Relaxed structures: I4/mmm WSi2(101) on P63mc AlN(0001)A

5 cells of WSi2(101) on 8 of AlN(0001)A, with [1-3-1] along [11-20]; the film is strained by +3.6% and −4.7% in the plane and +0.4% along its normal. The learned potential PET-MAD placed the film on the substrate, for up to three pairs of terminations. DFT then relaxed up to 6 Å on each side of the interface, with the rest of the substrate held and the rest of the film rigid, and the same atoms of each slab alone.

The interface (72 Al, 72 N, 40 Si and 20 W atoms), relaxed in r2SCAN+rVV10:
204
Lattice="6.2031 0 0 0 10.7442 0 0 0 48" pbc="T T F"
Al 4.652 2.683 7.072
Al 1.55 8.056 7.072
N 4.652 1.018 7.913
N 3.21 3.516 7.916
N 6.093 3.517 7.917
N 1.55 6.39 7.913
N 0.108 8.888 7.916
N 2.991 8.889 7.917
N 1.548 0.893 8.158
N 4.65 6.265 8.158
Al 1.549 4.474 8.316
Al 4.651 9.846 8.316
Al 0.085 1.739 8.674
Al 3.015 1.738 8.674
Al 4.651 4.575 8.674
Al 3.187 7.111 8.674
Al 6.117 7.11 8.674
Al 1.55 9.947 8.674
N 1.549 4.475 10.331
N 4.651 9.847 10.331
N 3.11 1.794 10.538
N 6.194 1.795 10.537
N 4.651 4.465 10.538
N 0.009 7.166 10.538
N 3.092 7.167 10.537
N 1.549 9.837 10.538
Al 1.55 0.893 11.091
Al 4.651 0.88 11.074
Al 0.01 3.589 11.073
Al 3.088 3.586 11.071
Al 1.55 6.252 11.074
Al 4.652 6.265 11.091
Al 3.112 8.961 11.073
Al 6.19 8.958 11.071
N 1.551 0.895 12.968
N 4.652 0.895 12.968
N 0 3.581 12.968
N 3.102 3.581 12.968
N 1.551 6.267 12.968
N 4.652 6.267 12.968
N 0 8.954 12.968
N 3.102 8.954 12.968
Al 0 1.791 13.556
Al 3.102 1.791 13.556
Al 1.551 4.477 13.556
Al 4.652 4.477 13.556
Al 0 7.163 13.556
Al 3.102 7.163 13.556
Al 1.551 9.849 13.556
Al 4.652 9.849 13.556
N 0 1.791 15.454
N 3.102 1.791 15.454
N 1.551 4.477 15.454
N 4.652 4.477 15.454
N 0 7.163 15.454
N 3.102 7.163 15.454
N 1.551 9.849 15.454
N 4.652 9.849 15.454
Al 1.551 0.895 16.042
Al 4.652 0.895 16.042
Al 0 3.581 16.042
Al 3.102 3.581 16.042
Al 1.551 6.267 16.042
Al 4.652 6.267 16.042
Al 0 8.954 16.042
Al 3.102 8.954 16.042
N 1.551 0.895 17.939
N 4.652 0.895 17.939
N 0 3.581 17.939
N 3.102 3.581 17.939
N 1.551 6.267 17.939
N 4.652 6.267 17.939
N 0 8.954 17.939
N 3.102 8.954 17.939
Al 0 1.791 18.528
Al 3.102 1.791 18.528
Al 1.551 4.477 18.528
Al 4.652 4.477 18.528
Al 0 7.163 18.528
Al 3.102 7.163 18.528
Al 1.551 9.849 18.528
Al 4.652 9.849 18.528
N 0 1.791 20.425
N 3.102 1.791 20.425
N 1.551 4.477 20.425
N 4.652 4.477 20.425
N 0 7.163 20.425
N 3.102 7.163 20.425
N 1.551 9.849 20.425
N 4.652 9.849 20.425
Al 1.551 0.895 21.014
Al 4.652 0.895 21.014
Al 0 3.581 21.014
Al 3.102 3.581 21.014
Al 1.551 6.267 21.014
Al 4.652 6.267 21.014
Al 0 8.954 21.014
Al 3.102 8.954 21.014
N 1.551 0.895 22.911
N 4.652 0.895 22.911
N 0 3.581 22.911
N 3.102 3.581 22.911
N 1.551 6.267 22.911
N 4.652 6.267 22.911
N 0 8.954 22.911
N 3.102 8.954 22.911
Al 0 1.796 23.503
Al 3.107 1.794 23.495
Al 1.548 4.476 23.491
Al 4.657 4.479 23.514
Al 3.106 7.157 23.508
Al 6.196 7.165 23.52
Al 1.546 9.842 23.49
Al 4.656 9.847 23.48
N 0.011 1.799 25.408
N 3.127 1.803 25.396
N 1.543 4.479 25.376
N 4.664 4.474 25.424
N 3.104 7.149 25.414
N 6.179 7.169 25.439
N 1.54 9.83 25.38
N 4.657 9.846 25.357
Al 1.575 0.879 25.943
Al 3.111 8.96 25.941
Al 4.672 0.869 25.955
Al 0.019 3.589 26.026
Al 3.09 3.607 25.971
Al 1.538 6.26 25.978
Al 6.184 8.974 26.014
Al 4.641 6.245 26.066
N 1.633 0.868 27.796
N 3.164 9.001 27.815
N 4.684 0.794 27.863
N 3.016 3.647 27.877
N 1.521 6.214 27.864
N 0.091 3.611 27.958
N 4.607 6.209 28.007
N 6.107 9.033 27.95
Al 3.157 1.825 28.388
Al 0.082 1.633 28.499
Si 1.586 4.543 28.619
Al 3.099 7.222 28.551
Al 6.135 7.193 28.561
Si 4.572 9.841 28.624
Al 1.572 9.89 28.619
Al 4.598 4.394 28.747
Si 0.247 3.05 30.541
Si 1.524 7.276 30.52
Si 2.75 0.848 30.59
W 3.053 9.19 31.074
W 0.403 0.622 31.223
W 4.184 2.728 31.273
W 1.744 4.879 31.253
W 5.462 6.999 31.299
Si 0.658 8.905 32.142
Si 1.901 2.472 32.24
Si 5.599 4.671 32.188
Si 4.373 0.303 32.283
Si 3.185 6.728 32.265
Si 3.347 4.293 33.14
Si 4.589 8.579 33.108
Si 5.806 2.152 33.192
Si 0.847 6.451 33.182
Si 2.058 10.725 33.156
W 3.5 1.839 34.188
W 1.02 4.009 34.188
W 4.74 6.144 34.23
W 2.269 8.311 34.164
W 5.984 10.44 34.185
Si 1.195 1.56 35.179
Si 4.912 3.713 35.178
Si 2.429 5.864 35.183
Si 6.163 8.002 35.169
Si 3.672 10.149 35.18
Si 5.107 1.239 36.16
Si 2.626 3.388 36.16
Si 0.145 5.537 36.16
Si 3.867 7.686 36.16
Si 1.385 9.835 36.16
W 2.799 0.948 37.126
W 0.317 3.097 37.126
W 4.039 5.246 37.126
W 1.558 7.394 37.126
W 5.28 9.543 37.126
Si 0.49 0.662 38.168
Si 4.212 2.811 38.168
Si 1.731 4.96 38.168
Si 5.453 7.109 38.168
Si 2.971 9.258 38.168
Si 4.396 0.36 39.145
Si 1.915 2.509 39.145
Si 5.637 4.658 39.145
Si 3.156 6.807 39.145
Si 0.674 8.956 39.145
W 2.095 0.078 40.063
W 5.817 2.227 40.063
W 3.336 4.375 40.063
W 0.854 6.524 40.063
W 4.576 8.673 40.063
Si 3.501 1.972 40.994
Si 1.02 4.121 40.994
Si 4.742 6.27 40.994
Si 2.261 8.419 40.994
Si 5.983 10.568 40.994

The strained slab of I4/mmm WSi2(101) alone (40 Si and 20 W atoms), relaxed in r2SCAN+rVV10:
60
Lattice="6.2031 0 0 0 10.7442 0 0 0 24" pbc="T T F"
Si 3.008 0.71 6.66
Si 0.526 2.859 6.66
Si 4.248 5.008 6.66
Si 1.767 7.157 6.66
Si 5.489 9.306 6.66
W 0.711 0.46 7.629
W 4.432 2.608 7.629
W 1.951 4.757 7.629
W 5.673 6.906 7.629
W 3.192 9.055 7.629
Si 4.618 0.194 8.511
Si 2.137 2.343 8.511
Si 5.859 4.491 8.511
Si 3.377 6.64 8.511
Si 0.896 8.789 8.511
Si 6.055 2.035 9.492
Si 3.574 4.184 9.492
Si 1.093 6.332 9.492
Si 4.814 8.481 9.492
Si 2.333 10.63 9.493
W 3.742 1.745 10.538
W 1.261 3.894 10.538
W 4.983 6.043 10.538
W 2.502 8.191 10.538
W 0.02 10.34 10.538
Si 1.434 1.457 11.504
Si 5.156 3.606 11.504
Si 2.674 5.755 11.504
Si 0.193 7.903 11.504
Si 3.915 10.052 11.504
Si 5.345 1.133 12.493
Si 2.864 3.282 12.493
Si 0.383 5.431 12.493
Si 4.104 7.58 12.493
Si 1.623 9.729 12.493
W 3.036 0.842 13.46
W 0.555 2.991 13.46
W 4.277 5.14 13.46
W 1.796 7.288 13.46
W 5.518 9.437 13.46
Si 0.728 0.556 14.502
Si 4.45 2.705 14.502
Si 1.969 4.854 14.502
Si 5.691 7.003 14.502
Si 3.209 9.152 14.502
Si 4.634 0.254 15.479
Si 2.153 2.403 15.479
Si 5.875 4.552 15.479
Si 3.394 6.701 15.479
Si 0.912 8.85 15.479
W 6.055 2.121 16.397
W 3.573 4.269 16.397
W 1.092 6.418 16.397
W 4.814 8.567 16.397
W 2.333 10.716 16.397
Si 3.739 1.866 17.328
Si 1.258 4.015 17.328
Si 4.98 6.164 17.328
Si 2.499 8.313 17.328
Si 0.017 10.462 17.328

The interface (72 Al, 72 N, 40 Si and 20 W atoms), relaxed in r2SCAN+rVV10:
204
Lattice="6.2031 0 0 0 10.7442 0 0 0 48" pbc="T T F"
N 1.55 0.866 7.278
N 3.122 3.594 7.274
N 6.178 3.592 7.277
N 4.652 6.238 7.278
N 0.02 8.966 7.274
N 3.076 8.964 7.277
Al 4.651 4.475 7.724
Al 1.549 9.847 7.724
Al 0.213 1.912 7.81
Al 2.885 1.915 7.809
Al 1.548 4.227 7.809
Al 3.315 7.284 7.81
Al 5.987 7.287 7.809
Al 4.65 9.599 7.809
N 3.123 1.777 9.663
N 6.18 1.777 9.665
N 1.55 4.501 9.664
N 4.652 4.476 9.693
N 0.022 7.149 9.663
N 3.079 7.149 9.665
N 1.55 9.848 9.693
N 4.652 9.873 9.664
Al 1.55 0.866 10.239
Al 3.126 3.595 10.239
Al 6.177 3.595 10.239
Al 4.652 6.238 10.239
Al 0.024 8.967 10.239
Al 3.076 8.967 10.239
Al 4.651 0.894 10.265
Al 1.55 6.266 10.265
N 1.551 0.895 12.136
N 4.652 0.895 12.136
N 0 3.581 12.136
N 3.102 3.581 12.136
N 1.551 6.267 12.136
N 4.652 6.267 12.136
N 0 8.954 12.136
N 3.102 8.954 12.136
Al 0 1.791 12.724
Al 3.102 1.791 12.724
Al 1.551 4.477 12.724
Al 4.652 4.477 12.724
Al 0 7.163 12.724
Al 3.102 7.163 12.724
Al 1.551 9.849 12.724
Al 4.652 9.849 12.724
N 0 1.791 14.622
N 3.102 1.791 14.622
N 1.551 4.477 14.622
N 4.652 4.477 14.622
N 0 7.163 14.622
N 3.102 7.163 14.622
N 1.551 9.849 14.622
N 4.652 9.849 14.622
Al 1.551 0.895 15.21
Al 4.652 0.895 15.21
Al 0 3.581 15.21
Al 3.102 3.581 15.21
Al 1.551 6.267 15.21
Al 4.652 6.267 15.21
Al 0 8.954 15.21
Al 3.102 8.954 15.21
N 1.551 0.895 17.108
N 4.652 0.895 17.108
N 0 3.581 17.108
N 3.102 3.581 17.108
N 1.551 6.267 17.108
N 4.652 6.267 17.108
N 0 8.954 17.108
N 3.102 8.954 17.108
Al 0 1.791 17.696
Al 3.102 1.791 17.696
Al 1.551 4.477 17.696
Al 4.652 4.477 17.696
Al 0 7.163 17.696
Al 3.102 7.163 17.696
Al 1.551 9.849 17.696
Al 4.652 9.849 17.696
N 0 1.791 19.593
N 3.102 1.791 19.593
N 1.551 4.477 19.593
N 4.652 4.477 19.593
N 0 7.163 19.593
N 3.102 7.163 19.593
N 1.551 9.849 19.593
N 4.652 9.849 19.593
Al 1.551 0.895 20.182
Al 4.652 0.895 20.182
Al 0 3.581 20.182
Al 3.102 3.581 20.182
Al 1.551 6.267 20.182
Al 4.652 6.267 20.182
Al 0 8.954 20.182
Al 3.102 8.954 20.182
N 1.551 0.895 22.079
N 4.652 0.895 22.079
N 0 3.581 22.079
N 3.102 3.581 22.079
N 1.551 6.267 22.079
N 4.652 6.267 22.079
N 0 8.954 22.079
N 3.102 8.954 22.079
Al 0 1.791 22.668
Al 3.102 1.791 22.668
Al 1.551 4.477 22.668
Al 4.652 4.477 22.668
Al 0 7.163 22.668
Al 3.102 7.163 22.668
Al 1.551 9.849 22.668
Al 4.652 9.849 22.668
N 4.606 4.484 24.54
N 0.008 1.791 24.558
N 3.116 1.777 24.578
N 1.535 4.476 24.551
N 6.197 7.149 24.578
N 3.086 7.166 24.604
N 1.547 9.839 24.575
N 4.671 9.848 24.573
Al 1.554 0.889 25.142
Al 3.071 3.574 25.143
Al 6.164 3.602 25.089
Al 4.679 0.889 25.172
Al 1.529 6.243 25.189
Al 4.647 6.257 25.16
Al 0.002 8.931 25.181
Al 3.117 8.976 25.159
N 6.082 3.648 26.924
N 1.564 0.885 27.04
N 4.728 0.901 27.099
N 3.029 3.545 27.052
N 1.526 6.205 27.12
N 4.628 6.245 27.067
N 0.021 8.902 27.103
N 3.144 9.01 27.061
Al 3.085 7.191 27.541
Al 3.118 1.762 27.613
Al 0.071 1.897 27.622
Al 4.552 4.459 27.62
Al 1.568 9.841 27.635
Al 1.449 4.325 27.74
Al 6.18 7.094 27.758
Al 4.714 9.862 27.769
N 0.787 2.804 29.112
N 3.209 7.346 29.368
Si 2.392 5.864 30.044
Si 4.808 8 29.989
Si 3.595 1.577 30.101
Si 6.016 3.86 30.066
Si 1.08 10.255 30.088
W 1.288 1.912 30.991
W 3.766 4.025 31.006
W 0.075 6.202 30.972
W 2.483 8.342 31.038
W 4.971 10.425 30.976
Si 2.684 0.01 31.921
Si 5.186 2.146 31.93
Si 0.205 8.608 31.935
Si 1.454 4.308 31.956
Si 3.96 6.44 32.007
Si 0.402 0.314 32.894
Si 2.899 2.47 32.913
Si 5.374 4.61 32.904
Si 1.637 6.749 32.897
Si 4.119 8.912 32.908
W 4.297 0.6 33.925
W 0.583 2.754 33.929
W 3.059 4.901 33.942
W 5.538 7.05 33.935
W 1.811 9.195 33.941
Si 1.99 0.889 34.913
Si 4.475 3.04 34.917
Si 0.748 5.189 34.92
Si 3.227 7.345 34.931
Si 5.706 9.488 34.919
Si 5.9 1.213 35.904
Si 2.178 3.362 35.904
Si 4.659 5.51 35.904
Si 0.938 7.659 35.904
Si 3.419 9.808 35.904
W 3.591 1.504 36.87
W 6.073 3.653 36.87
W 2.351 5.802 36.87
W 4.832 7.951 36.87
W 1.11 10.1 36.87
Si 1.283 1.79 37.912
Si 3.764 3.939 37.912
Si 0.042 6.087 37.912
Si 2.523 8.236 37.912
Si 5.005 10.385 37.912
Si 5.189 2.092 38.889
Si 1.467 4.241 38.889
Si 3.948 6.389 38.889
Si 0.227 8.538 38.889
Si 2.708 10.687 38.889
W 0.406 0.226 39.807
W 2.888 2.374 39.807
W 5.369 4.523 39.807
W 1.647 6.672 39.807
W 4.128 8.821 39.807
Si 4.294 0.48 40.738
Si 0.572 2.628 40.738
Si 3.053 4.777 40.738
Si 5.535 6.926 40.738
Si 1.813 9.075 40.738
